Relaxed point defects in In3Ga5O9N2 (P3m1)

Each is one defect in a periodic cell, named by the atoms that it adds and removes. Nearby atoms may have rearranged, and its site needn't be the most stable one. Unless it was free, the lattice is the bulk crystal's, which may come from another functional.

O in place of one In atom (Ga35In20N14O64, charge -2, atomic moments summing to 0.9 μB), loosely relaxed in r2SCAN:
133
Lattice="-8.2498 2.8578 0 -6.5999 -5.7157 0 -1.65 -2.8578 23.2065" pbc="T T T"
In -11.549 -2.86 0.007
In -8.25 -2.859 0.002
In -6.598 -0.002 0.002
In -3.307 -0.001 0.003
In -4.951 -2.86 0.057
O -9.902 -3.815 1.12
O -6.607 -3.82 1.123
O -11.542 -0.956 1.128
O -8.245 -0.957 1.113
O -1.654 -0.959 1.105
O -4.951 -0.947 1.128
O -6.603 1.908 1.109
Ga -13.2 -3.813 3.046
Ga -1.648 -0.958 3.041
Ga -9.898 -3.814 3.058
Ga -6.602 -3.816 3.07
Ga -11.547 -0.955 3.068
Ga -8.246 -0.957 3.053
Ga -4.947 -0.956 3.07
N -6.601 -5.73 3.511
N -11.552 -2.867 3.514
N -8.253 -2.862 3.512
N -4.949 -2.866 3.51
N -9.895 -0.005 3.514
N -6.599 -0.003 3.513
N -3.293 -0.008 3.515
Ga -6.6 -5.722 5.545
O -6.599 -3.818 5.548
Ga -11.551 -2.866 5.544
Ga -9.898 -0.008 5.544
Ga -6.6 -0.008 5.543
Ga -3.297 -0.006 5.546
O -13.202 -3.818 5.594
O -9.898 -3.815 5.577
Ga -8.248 -2.866 5.552
Ga -4.953 -2.866 5.555
O -11.553 -0.957 5.572
O -8.248 -0.963 5.581
O -4.949 -0.962 5.567
O -1.648 -0.959 5.599
O -6.598 -5.7 7.509
O -11.545 -2.861 7.502
O -8.234 -2.877 7.515
O -4.963 -2.872 7.52
O -9.899 -0.015 7.502
O -6.596 -0.015 7.503
O -3.31 -0.003 7.504
In -13.199 -3.818 8.555
In -9.897 -3.818 8.584
In -11.554 -0.964 8.587
In -8.249 -0.964 8.579
In -4.954 -0.959 8.597
In -1.645 -0.956 8.55
In -6.602 -3.819 8.653
O -11.554 -4.759 9.622
O -8.267 -4.789 9.647
O -4.944 -4.799 9.646
O -9.9 -1.912 9.615
O -3.286 -1.906 9.602
O -8.246 0.95 9.609
O -6.607 -1.897 9.652
O -6.599 -3.815 11.542
O -4.923 -0.957 11.52
O -11.554 -0.944 11.516
O -8.234 -6.704 11.569
Ga -11.531 -4.779 11.604
Ga -8.25 -4.769 11.644
Ga -4.954 -4.782 11.642
O -13.202 -3.867 11.595
O -9.912 -3.791 11.551
Ga -9.922 -1.898 11.602
Ga -3.293 -1.913 11.572
O -8.282 -0.958 11.554
Ga -8.249 0.926 11.585
Ga -6.6 -1.906 11.659
O -8.39 -4.86 13.51
O -4.801 -4.868 13.506
O -3.324 -1.939 13.517
O -6.607 -1.702 13.514
O -14.859 -4.755 13.58
O -11.489 -4.803 13.564
O -9.928 -1.882 13.553
In -8.297 -6.669 14.507
In -13.15 -3.822 14.492
In -9.828 -3.806 14.608
In -11.614 -0.966 14.617
In -8.236 -0.995 14.613
In -4.98 -1.015 14.619
O -13.204 -5.654 15.743
O -9.878 -5.719 15.745
O -6.6 -4.35 15.689
O -11.58 -2.883 15.744
O -9.888 0.065 15.723
O -8.499 -2.703 15.815
O -4.702 -2.724 15.818
O -6.594 -5.74 15.86
Ga -13.193 -5.707 17.649
Ga -9.895 -5.724 17.648
Ga -11.543 -2.855 17.647
Ga -4.939 -2.855 17.644
Ga -8.255 -2.847 17.637
Ga -9.911 0.008 17.634
Ga -6.601 -5.711 17.869
N -14.851 -4.79 18.194
N -11.543 -4.764 18.178
N -8.271 -4.752 18.197
N -4.93 -4.761 18.2
N -9.921 -1.887 18.201
N -6.596 -1.902 18.163
N -3.282 -1.895 18.216
O -6.603 -5.719 20.224
Ga -14.851 -4.786 20.196
Ga -11.551 -4.765 20.174
Ga -4.933 -4.754 20.197
Ga -8.27 -4.748 20.195
Ga -9.906 -1.9 20.174
Ga -6.598 -1.908 20.163
Ga -3.294 -1.899 20.184
O -13.196 -5.721 20.315
O -9.907 -5.707 20.344
O -11.549 -2.867 20.341
O -4.949 -2.852 20.32
O -8.252 -2.846 20.317
O -9.898 0 20.365
O -9.907 -7.622 22.203
O -11.555 -4.769 22.205
O -8.228 -4.773 22.196
O -4.974 -4.772 22.196
O -14.839 -4.739 22.201
O -9.9 -1.914 22.201
O -6.602 -1.906 22.195
In -11.553 -2.863 23.201
In -9.899 -0.001 23.191

N in place of one O atom (Ga35In21N15O62, charge -1), loosely relaxed in r2SCAN:
133
Lattice="-8.2498 2.8578 0 -6.5999 -5.7157 0 -1.65 -2.8578 23.2065" pbc="T T T"
O -9.899 -3.808 1.116
O -6.596 -3.807 1.11
O -4.949 -0.953 1.11
O -11.552 -0.948 1.111
O -8.25 -0.95 1.115
O -1.648 -0.949 1.114
O -6.599 1.906 1.114
Ga -13.197 -3.807 3.048
Ga -6.597 -3.809 3.045
Ga -8.248 -0.95 3.049
Ga -4.948 -0.951 3.044
Ga -11.548 -0.949 3.046
Ga -1.647 -0.949 3.049
Ga -9.899 -3.807 3.05
N -6.598 -5.716 3.516
N -11.549 -2.857 3.516
N -8.247 -2.859 3.516
N -4.949 -2.858 3.516
N -9.899 0 3.516
N -6.598 -0.001 3.516
N -3.299 -0.001 3.516
Ga -6.6 -5.716 5.543
Ga -11.55 -2.857 5.542
Ga -8.248 -2.858 5.542
Ga -4.95 -2.858 5.54
Ga -9.899 0 5.542
Ga -6.599 0.002 5.541
Ga -3.298 0.001 5.541
O -13.2 -3.809 5.606
O -9.899 -3.809 5.607
O -6.599 -3.811 5.607
O -11.548 -0.952 5.607
O -8.248 -0.952 5.607
O -4.949 -0.952 5.609
O -1.648 -0.952 5.606
O -6.598 -5.716 7.53
O -11.551 -2.859 7.526
O -8.247 -2.859 7.526
O -4.949 -2.86 7.523
O -9.899 0.002 7.526
O -6.601 0.002 7.523
O -3.296 0.001 7.523
In -13.2 -3.811 8.586
In -9.903 -3.811 8.578
In -6.597 -3.811 8.583
In -8.246 -0.956 8.578
In -4.948 -0.953 8.565
In -1.649 -0.952 8.584
In -11.547 -0.948 8.578
O -9.899 -1.906 9.647
O -11.553 -4.775 9.654
O -8.255 -4.757 9.653
O -4.941 -4.76 9.654
O -6.586 -1.904 9.654
O -3.306 -1.895 9.654
O -8.251 0.944 9.654
O -8.24 -6.664 11.605
Ga -11.566 -4.76 11.613
Ga -8.26 -4.758 11.606
Ga -4.937 -4.756 11.608
O -13.206 -3.806 11.605
O -9.923 -3.808 11.61
O -6.598 -3.82 11.607
Ga -9.898 -1.906 11.601
Ga -6.592 -1.922 11.612
Ga -3.285 -1.891 11.613
O -8.239 -0.977 11.609
O -11.533 -0.933 11.608
Ga -8.247 0.939 11.608
O -4.947 -0.953 11.661
O -14.849 -4.819 13.55
O -8.299 -4.736 13.548
O -4.899 -4.735 13.55
O -11.59 -4.744 13.596
O -9.899 -1.905 13.573
O -6.595 -1.949 13.595
O -3.263 -1.879 13.596
In -9.909 -3.808 14.623
In -8.245 -0.962 14.623
In -4.949 -0.953 14.615
In -11.541 -0.943 14.624
In -8.21 -6.645 14.674
In -6.598 -3.856 14.671
In -13.239 -3.788 14.674
O -13.194 -5.756 15.742
O -9.939 -5.699 15.742
N -6.599 -5.716 15.713
O -11.517 -2.841 15.746
O -8.276 -2.837 15.746
O -4.916 -2.832 15.742
O -9.902 -0.035 15.747
Ga -6.597 -5.715 17.604
Ga -13.203 -5.717 17.673
Ga -9.899 -5.706 17.673
Ga -8.251 -2.858 17.676
Ga -4.941 -2.859 17.672
Ga -11.55 -2.849 17.677
Ga -9.89 0.002 17.677
N -14.846 -4.769 18.178
N -11.555 -4.762 18.162
N -8.253 -4.761 18.177
N -4.944 -4.76 18.178
N -9.899 -1.906 18.173
N -6.596 -1.912 18.162
N -3.293 -1.901 18.161
Ga -14.85 -4.762 20.174
Ga -11.551 -4.763 20.176
Ga -8.249 -4.763 20.173
Ga -4.952 -4.764 20.173
Ga -9.899 -1.905 20.181
Ga -6.597 -1.904 20.177
Ga -3.3 -1.904 20.176
O -13.196 -5.718 20.289
O -9.904 -5.716 20.288
O -6.6 -5.715 20.312
O -11.547 -2.861 20.292
O -8.246 -2.853 20.294
O -4.948 -2.854 20.289
O -9.904 0.001 20.292
O -9.899 -7.618 22.189
O -14.848 -4.769 22.186
O -11.55 -4.761 22.19
O -8.256 -4.759 22.185
O -4.943 -4.757 22.186
O -9.899 -1.903 22.189
O -6.597 -1.903 22.19
In -8.249 -8.571 23.202
In -13.199 -5.714 23.204
In -9.9 -5.713 23.203
In -6.599 -5.714 23.186
In -11.549 -2.855 23.203
In -8.249 -2.856 23.201
In -4.948 -2.855 23.203

N in place of one Ga atom (Ga34In21N15O63, charge +2), loosely relaxed in r2SCAN:
133
Lattice="-8.2498 2.8578 0 -6.5999 -5.7157 0 -1.65 -2.8578 23.2065" pbc="T T T"
In -3.303 0.006 0.149
In -8.271 -2.878 0.163
In -4.946 -2.914 0.244
In -9.864 -0.026 0.167
In -6.596 0.005 0.15
O -6.602 1.939 1.044
O -6.635 -3.9 1.123
O -9.967 -3.787 1.099
O -11.51 -1.046 1.117
O -1.592 -0.925 1.096
O -8.238 -0.965 1.177
O -4.943 -0.96 1.171
Ga -13.199 -3.804 3.028
Ga -9.919 -3.811 3.099
Ga -6.611 -3.842 3.102
Ga -11.545 -0.981 3.097
Ga -4.946 -0.958 3.144
Ga -1.632 -0.951 3.085
Ga -8.248 -0.957 3.152
N -6.586 -5.74 3.525
N -11.565 -2.878 3.525
N -8.258 -2.879 3.504
N -4.955 -2.885 3.484
N -9.911 -0.003 3.502
N -6.596 0.015 3.508
N -3.285 -0.004 3.498
Ga -4.953 -2.875 5.548
O -8.255 -0.961 5.54
O -4.948 -0.965 5.536
Ga -6.601 0.003 5.549
Ga -6.596 -5.731 5.55
O -13.203 -3.819 5.645
O -9.905 -3.819 5.58
O -6.603 -3.821 5.571
Ga -11.561 -2.873 5.553
Ga -8.255 -2.872 5.556
O -11.555 -0.963 5.574
O -1.651 -0.96 5.587
Ga -9.91 -0.005 5.552
Ga -3.292 -0.005 5.55
O -6.613 -5.713 7.526
O -11.544 -2.856 7.524
O -8.251 -2.86 7.518
O -4.953 -2.86 7.512
O -9.898 -0.006 7.516
O -6.607 -0.028 7.513
O -3.309 -0.006 7.514
In -13.204 -3.817 8.536
In -9.907 -3.815 8.566
In -6.602 -3.815 8.565
In -11.552 -0.952 8.563
In -8.253 -0.962 8.572
In -4.955 -0.959 8.56
In -1.655 -0.956 8.562
O -11.569 -4.774 9.642
O -4.947 -4.767 9.649
O -9.903 -1.905 9.643
O -3.308 -1.896 9.648
O -8.25 0.944 9.647
O -8.26 -4.76 9.65
O -6.593 -1.917 9.656
O -8.247 -6.662 11.649
Ga -11.568 -4.754 11.575
Ga -8.272 -4.756 11.581
Ga -4.931 -4.756 11.58
O -9.932 -3.802 11.628
Ga -9.907 -1.903 11.576
Ga -6.597 -1.923 11.581
Ga -3.293 -1.886 11.582
O -8.248 -0.981 11.648
O -11.533 -0.925 11.639
Ga -8.251 0.939 11.575
O -13.206 -3.805 11.662
O -6.601 -3.829 11.67
O -4.955 -0.945 11.69
O -14.854 -4.82 13.541
O -11.565 -4.736 13.613
O -8.331 -4.727 13.557
O -4.87 -4.729 13.564
O -9.916 -1.911 13.596
O -6.596 -1.934 13.592
O -3.286 -1.872 13.608
In -6.601 -3.851 14.535
In -8.221 -6.653 14.582
In -13.239 -3.795 14.582
In -9.917 -3.797 14.598
In -8.247 -0.955 14.552
In -11.537 -0.928 14.602
In -4.957 -0.937 14.552
O -6.608 -5.711 15.518
O -13.19 -5.724 15.728
O -4.944 -2.83 15.736
O -9.895 -0.013 15.738
O -9.888 -5.691 15.798
O -11.575 -2.84 15.807
O -8.26 -2.83 15.75
Ga -13.262 -5.637 17.622
Ga -11.32 -3.041 17.633
Ga -4.981 -2.678 17.594
Ga -8.212 -2.585 17.608
Ga -9.841 0.023 17.632
Ga -9.999 -5.877 17.653
N -6.688 -4.874 17.81
N -7.869 -4.757 17.872
N -5.514 -4.756 17.878
N -11.53 -4.841 18.179
N -3.287 -1.992 18.174
N -9.905 -1.916 18.177
N -6.572 -1.839 18.174
N -14.857 -4.924 18.257
O -9.739 -5.678 19.987
O -11.715 -2.812 19.967
Ga -14.84 -4.788 20.15
O -8.253 -2.978 20.077
O -4.954 -2.99 20.081
Ga -11.527 -4.776 20.196
Ga -9.929 -1.936 20.191
Ga -6.594 -1.945 20.195
Ga -3.29 -1.95 20.199
O -6.605 -5.665 20.262
O -13.137 -5.758 20.401
O -9.928 -0.045 20.38
Ga -8.206 -4.781 20.537
Ga -5.003 -4.789 20.531
O -9.997 -7.565 22.13
O -14.849 -4.702 22.147
O -11.431 -4.712 22.121
O -9.917 -2.025 22.126
O -6.608 -2.032 22.143
O -8.247 -4.79 22.362
O -4.931 -4.789 22.355
In -13.189 -5.732 23.062
In -9.91 -0.016 23.085

N in place of one Ga atom (Ga34In21N15O63, charge +3, atomic moments summing to 0.7 μB), loosely relaxed in r2SCAN:
133
Lattice="-8.2498 2.8578 0 -6.5999 -5.7157 0 -1.65 -2.8578 23.2065" pbc="T T T"
In -8.27 -2.875 0.159
In -9.867 -0.023 0.165
In -6.596 0.008 0.151
In -3.302 0.009 0.152
In -4.947 -2.902 0.299
O -6.646 -3.894 1.133
O -9.956 -3.789 1.099
O -11.5 -1.041 1.126
O -1.602 -0.931 1.099
O -6.602 1.936 1.053
O -8.238 -0.962 1.163
O -4.943 -0.938 1.172
Ga -13.199 -3.806 3.05
Ga -9.913 -3.812 3.115
Ga -6.613 -3.84 3.125
Ga -11.54 -0.981 3.121
Ga -1.633 -0.954 3.101
Ga -8.247 -0.956 3.155
Ga -4.945 -0.951 3.158
N -6.587 -5.742 3.526
N -11.563 -2.881 3.525
N -8.258 -2.874 3.505
N -4.953 -2.881 3.472
N -9.906 -0.004 3.503
N -6.598 0.014 3.508
N -3.282 -0.004 3.5
O -8.253 -0.961 5.541
O -4.947 -0.966 5.528
Ga -6.595 -5.732 5.557
O -13.201 -3.82 5.643
O -9.902 -3.819 5.576
O -6.6 -3.82 5.558
Ga -11.558 -2.874 5.558
Ga -8.254 -2.87 5.561
Ga -4.952 -2.873 5.553
O -11.554 -0.963 5.56
O -1.65 -0.961 5.583
Ga -9.907 -0.005 5.557
Ga -6.601 0.002 5.554
Ga -3.291 -0.005 5.556
O -6.613 -5.713 7.527
O -11.541 -2.857 7.524
O -8.247 -2.864 7.52
O -4.952 -2.864 7.514
O -9.899 -0.009 7.519
O -6.604 -0.03 7.515
O -3.31 -0.009 7.517
In -13.203 -3.819 8.532
In -9.905 -3.818 8.565
In -6.6 -3.817 8.571
In -11.551 -0.955 8.565
In -8.252 -0.965 8.568
In -4.954 -0.962 8.561
In -1.655 -0.958 8.56
O -11.568 -4.776 9.645
O -4.945 -4.773 9.65
O -9.902 -1.908 9.647
O -8.249 0.94 9.648
O -8.26 -4.766 9.652
O -6.592 -1.917 9.66
O -3.308 -1.901 9.652
Ga -11.567 -4.758 11.568
Ga -8.269 -4.761 11.576
Ga -4.936 -4.762 11.573
O -9.929 -3.81 11.648
Ga -9.909 -1.911 11.57
Ga -6.597 -1.931 11.578
Ga -3.296 -1.893 11.576
Ga -8.252 0.933 11.564
O -8.249 -6.668 11.667
O -13.207 -3.81 11.68
O -6.601 -3.835 11.673
O -8.249 -0.989 11.674
O -11.538 -0.934 11.662
O -4.956 -0.95 11.712
O -14.855 -4.822 13.541
O -11.567 -4.737 13.62
O -8.317 -4.73 13.568
O -4.892 -4.735 13.575
O -6.593 -1.952 13.601
O -9.924 -1.922 13.602
O -3.285 -1.882 13.612
In -8.248 -0.967 14.515
In -4.955 -0.945 14.527
In -8.22 -6.655 14.556
In -6.604 -3.867 14.556
In -13.244 -3.797 14.561
In -9.919 -3.806 14.587
In -11.544 -0.935 14.579
O -6.613 -5.747 15.556
O -13.193 -5.727 15.714
O -8.262 -2.833 15.749
O -4.945 -2.834 15.747
O -9.893 -0.018 15.726
O -9.889 -5.696 15.795
O -11.58 -2.832 15.815
Ga -9.967 -5.855 17.645
Ga -13.174 -5.665 17.577
Ga -11.312 -3.03 17.626
Ga -4.979 -2.662 17.593
Ga -8.213 -2.576 17.588
Ga -9.926 -0.02 17.585
N -6.713 -4.826 17.793
N -7.897 -4.741 17.864
N -5.541 -4.737 17.864
N -11.513 -4.83 18.173
N -3.285 -1.974 18.173
N -9.896 -1.899 18.177
N -6.58 -1.817 18.172
N -14.851 -5.005 18.258
O -11.713 -2.796 19.942
O -9.741 -5.671 19.978
O -4.957 -2.985 20.05
O -8.248 -2.98 20.059
O -6.604 -5.676 20.205
Ga -11.534 -4.765 20.194
Ga -9.919 -1.93 20.199
Ga -6.599 -1.935 20.203
Ga -3.279 -1.942 20.202
O -13.181 -5.727 20.324
Ga -14.838 -4.749 20.251
O -9.883 -0.023 20.306
Ga -8.208 -4.778 20.541
Ga -5 -4.78 20.531
O -9.976 -7.581 22.117
O -11.451 -4.721 22.105
O -9.92 -2.002 22.116
O -6.604 -2.001 22.132
O -14.851 -4.691 22.184
O -4.948 -4.79 22.35
O -8.232 -4.79 22.359
In -13.19 -5.728 23.124
In -9.911 -0.014 23.145

N in place of one Ga atom (Ga34In21N15O63, charge +1, atomic moments summing to 0.8 μB), loosely relaxed in r2SCAN:
133
Lattice="-8.2498 2.8578 0 -6.5999 -5.7157 0 -1.65 -2.8578 23.2065" pbc="T T T"
In -8.269 -2.876 0.128
In -9.871 -0.024 0.131
In -6.604 0.002 0.111
In -3.306 0.006 0.111
In -4.948 -2.905 0.174
O -6.629 -3.885 1.115
O -9.958 -3.792 1.1
O -11.517 -1.03 1.109
O -1.605 -0.929 1.096
O -6.604 1.928 1.05
O -8.241 -0.965 1.167
O -4.947 -0.963 1.152
Ga -13.198 -3.802 3.014
Ga -9.917 -3.81 3.082
Ga -6.608 -3.836 3.081
Ga -11.547 -0.974 3.079
Ga -8.244 -0.954 3.13
Ga -4.945 -0.958 3.112
Ga -1.634 -0.95 3.068
N -6.586 -5.736 3.52
N -11.564 -2.873 3.52
N -8.255 -2.875 3.501
N -4.955 -2.88 3.487
N -9.908 -0.002 3.499
N -6.593 0.017 3.504
N -3.287 -0.004 3.494
Ga -6.595 -5.726 5.544
Ga -11.558 -2.868 5.547
Ga -8.253 -2.867 5.549
Ga -4.952 -2.868 5.541
O -8.253 -0.956 5.538
O -4.946 -0.96 5.54
Ga -9.909 -0.001 5.546
Ga -6.598 0.007 5.542
Ga -3.293 -0.001 5.543
O -9.903 -3.814 5.576
O -6.601 -3.816 5.574
O -11.553 -0.959 5.574
O -1.65 -0.956 5.585
O -13.201 -3.814 5.651
O -6.614 -5.708 7.521
O -11.539 -2.85 7.522
O -8.251 -2.854 7.514
O -4.95 -2.857 7.51
O -9.895 -0.002 7.513
O -6.605 -0.026 7.51
O -3.308 0.001 7.512
In -13.203 -3.813 8.532
In -9.904 -3.81 8.576
In -6.601 -3.809 8.568
In -8.25 -0.957 8.577
In -4.952 -0.954 8.566
In -1.654 -0.951 8.564
In -11.55 -0.947 8.57
O -11.57 -4.767 9.642
O -8.256 -4.757 9.649
O -4.948 -4.766 9.648
O -9.901 -1.898 9.646
O -3.304 -1.892 9.648
O -8.246 0.953 9.648
O -6.592 -1.91 9.655
O -8.246 -6.657 11.637
Ga -11.564 -4.753 11.589
Ga -8.268 -4.75 11.594
Ga -4.938 -4.75 11.589
O -9.927 -3.799 11.606
O -6.603 -3.818 11.645
Ga -9.906 -1.9 11.592
Ga -6.596 -1.915 11.595
Ga -3.292 -1.885 11.595
O -8.248 -0.971 11.634
O -11.536 -0.926 11.625
Ga -8.25 0.947 11.585
O -13.204 -3.802 11.66
O -4.951 -0.943 11.665
O -14.858 -4.813 13.546
O -11.553 -4.739 13.607
O -8.322 -4.719 13.559
O -4.891 -4.716 13.558
O -9.918 -1.909 13.592
O -6.592 -1.918 13.59
O -3.288 -1.873 13.603
In -8.226 -6.644 14.604
In -13.231 -3.787 14.585
In -9.914 -3.793 14.639
In -6.606 -3.832 14.583
In -8.249 -0.954 14.579
In -11.545 -0.928 14.619
In -4.947 -0.931 14.597
O -6.602 -5.71 15.523
O -13.194 -5.714 15.727
O -8.259 -2.823 15.747
O -4.949 -2.82 15.739
O -9.895 -0.011 15.736
O -9.879 -5.692 15.793
O -11.586 -2.835 15.784
Ga -13.229 -5.664 17.63
Ga -5.013 -2.754 17.637
Ga -9.859 -0.023 17.641
Ga -9.855 -5.819 17.689
Ga -11.527 -2.967 17.668
Ga -8.206 -2.727 17.65
N -6.636 -5.177 17.84
N -7.829 -4.73 17.932
N -5.455 -4.735 17.931
N -11.51 -4.83 18.17
N -3.291 -1.989 18.171
N -9.937 -1.949 18.163
N -6.595 -1.831 18.179
N -14.853 -4.955 18.257
O -9.753 -5.685 20.023
O -11.712 -2.816 20.017
O -8.263 -2.954 20.122
O -4.962 -2.963 20.129
Ga -14.842 -4.792 20.152
Ga -11.529 -4.778 20.173
Ga -3.287 -1.952 20.176
Ga -9.939 -1.936 20.168
Ga -6.604 -1.924 20.178
O -6.608 -5.701 20.337
O -13.147 -5.744 20.423
O -9.921 -0.047 20.397
Ga -8.198 -4.776 20.47
Ga -5.019 -4.782 20.47
O -9.989 -7.569 22.13
O -11.436 -4.716 22.123
O -9.925 -2.02 22.129
O -6.612 -2.02 22.145
O -14.854 -4.724 22.165
O -8.255 -4.782 22.321
O -4.931 -4.78 22.319
In -13.184 -5.735 23.06
In -9.918 -0.023 23.08

N in place of one Ga atom (Ga34In21N15O63, charge -1, atomic moments summing to 0.8 μB), loosely relaxed in r2SCAN:
133
Lattice="-8.2498 2.8578 0 -6.5999 -5.7157 0 -1.65 -2.8578 23.2065" pbc="T T T"
In -6.601 -5.708 0.01
In -8.249 -2.853 0.026
In -6.603 0.002 0.015
O -9.911 -3.808 1.116
O -6.596 -3.8 1.124
O -4.946 -0.953 1.118
O -11.547 -0.946 1.096
O -8.255 -0.937 1.125
O -1.653 -0.946 1.105
O -6.591 1.915 1.114
Ga -11.546 -0.927 3.019
Ga -1.635 -0.923 3.037
Ga -13.194 -3.789 3.053
Ga -9.892 -3.786 3.056
Ga -6.593 -3.794 3.081
Ga -8.241 -0.941 3.071
Ga -4.936 -0.946 3.054
N -6.591 -5.709 3.52
N -11.544 -2.825 3.526
N -8.25 -2.845 3.523
N -4.929 -2.849 3.533
N -9.904 0.026 3.518
N -6.58 0.016 3.52
N -3.291 0.015 3.527
O -6.599 -3.792 5.54
Ga -11.547 -2.83 5.536
Ga -9.87 0.043 5.516
Ga -6.588 0.014 5.54
Ga -3.29 0.021 5.542
Ga -6.574 -5.674 5.585
O -13.2 -3.784 5.606
O -9.9 -3.782 5.614
Ga -4.956 -2.852 5.577
Ga -8.244 -2.844 5.588
O -4.938 -0.957 5.628
O -8.24 -0.942 5.56
O -11.53 -0.91 5.71
O -1.609 -0.901 5.651
O -11.568 -2.848 7.519
O -6.599 0.025 7.492
O -3.302 0.021 7.5
O -9.803 0.066 7.488
O -6.509 -5.583 7.633
O -5.017 -2.903 7.586
O -8.212 -2.844 7.558
In -11.466 -0.881 8.382
In -4.934 -0.929 8.54
In -13.186 -3.822 8.573
In -9.904 -3.786 8.567
In -8.23 -0.926 8.597
In -1.624 -0.91 8.556
In -6.625 -3.749 8.898
O -8.346 -4.809 9.634
O -11.571 -4.733 9.642
O -9.905 -1.881 9.618
O -3.286 -1.898 9.601
O -6.569 -1.747 9.647
O -8.241 1 9.653
O -12.873 -1.807 9.831
N -12.335 -2.03 11.057
O -6.756 -3.716 11.34
O -11.55 -0.955 11.505
O -8.287 -6.676 11.619
Ga -11.592 -4.767 11.608
Ga -8.236 -4.762 11.627
O -9.919 -3.858 11.614
Ga -9.873 -1.991 11.601
Ga -6.624 -1.907 11.629
Ga -3.345 -1.857 11.568
O -8.305 -0.993 11.607
O -4.963 -0.965 11.638
Ga -8.318 0.897 11.624
O -13.272 -4.193 11.943
O -11.441 -4.83 13.624
O -8.254 -4.779 13.6
O -3.322 -1.967 13.56
O -9.94 -1.938 13.573
O -6.641 -1.931 13.595
O -8.439 0.859 13.637
O -4.972 -4.722 13.698
In -13.239 -3.838 14.313
In -6.594 -3.852 14.638
In -11.598 -1.003 14.65
In -4.971 -0.985 14.618
In -8.306 -6.697 14.667
In -9.9 -3.831 14.664
In -8.294 -0.991 14.654
O -6.638 -5.771 15.734
O -13.23 -5.706 15.689
O -11.551 -2.916 15.739
O -9.911 -5.757 15.774
O -8.255 -2.881 15.762
O -4.974 -2.819 15.783
O -9.965 -0.06 15.779
Ga -13.212 -5.708 17.608
Ga -6.606 -5.735 17.634
Ga -11.568 -2.877 17.637
Ga -9.907 -5.729 17.697
Ga -8.258 -2.866 17.696
Ga -4.964 -2.855 17.691
Ga -9.922 -0.022 17.693
N -14.859 -4.782 18.159
N -11.569 -4.779 18.162
N -8.25 -4.779 18.166
N -4.963 -4.778 18.157
N -9.92 -1.931 18.173
N -6.615 -1.894 18.162
N -3.311 -1.918 18.186
Ga -14.857 -4.772 20.163
Ga -11.561 -4.77 20.166
Ga -8.252 -4.77 20.174
Ga -4.961 -4.771 20.163
Ga -9.913 -1.919 20.174
Ga -6.611 -1.9 20.168
Ga -3.308 -1.91 20.185
O -13.208 -5.715 20.324
O -9.906 -5.716 20.267
O -6.607 -5.726 20.297
O -11.564 -2.867 20.306
O -8.255 -2.864 20.266
O -4.965 -2.862 20.273
O -9.906 -0.011 20.274
O -9.903 -7.614 22.185
O -14.864 -4.762 22.184
O -11.537 -4.769 22.187
O -8.262 -4.756 22.187
O -4.955 -4.755 22.18
O -9.893 -1.899 22.185
O -6.608 -1.916 22.183
In -13.202 -5.715 23.176
In -6.607 -5.711 23.193
In -11.549 -2.854 23.183
In -4.955 -2.853 23.202
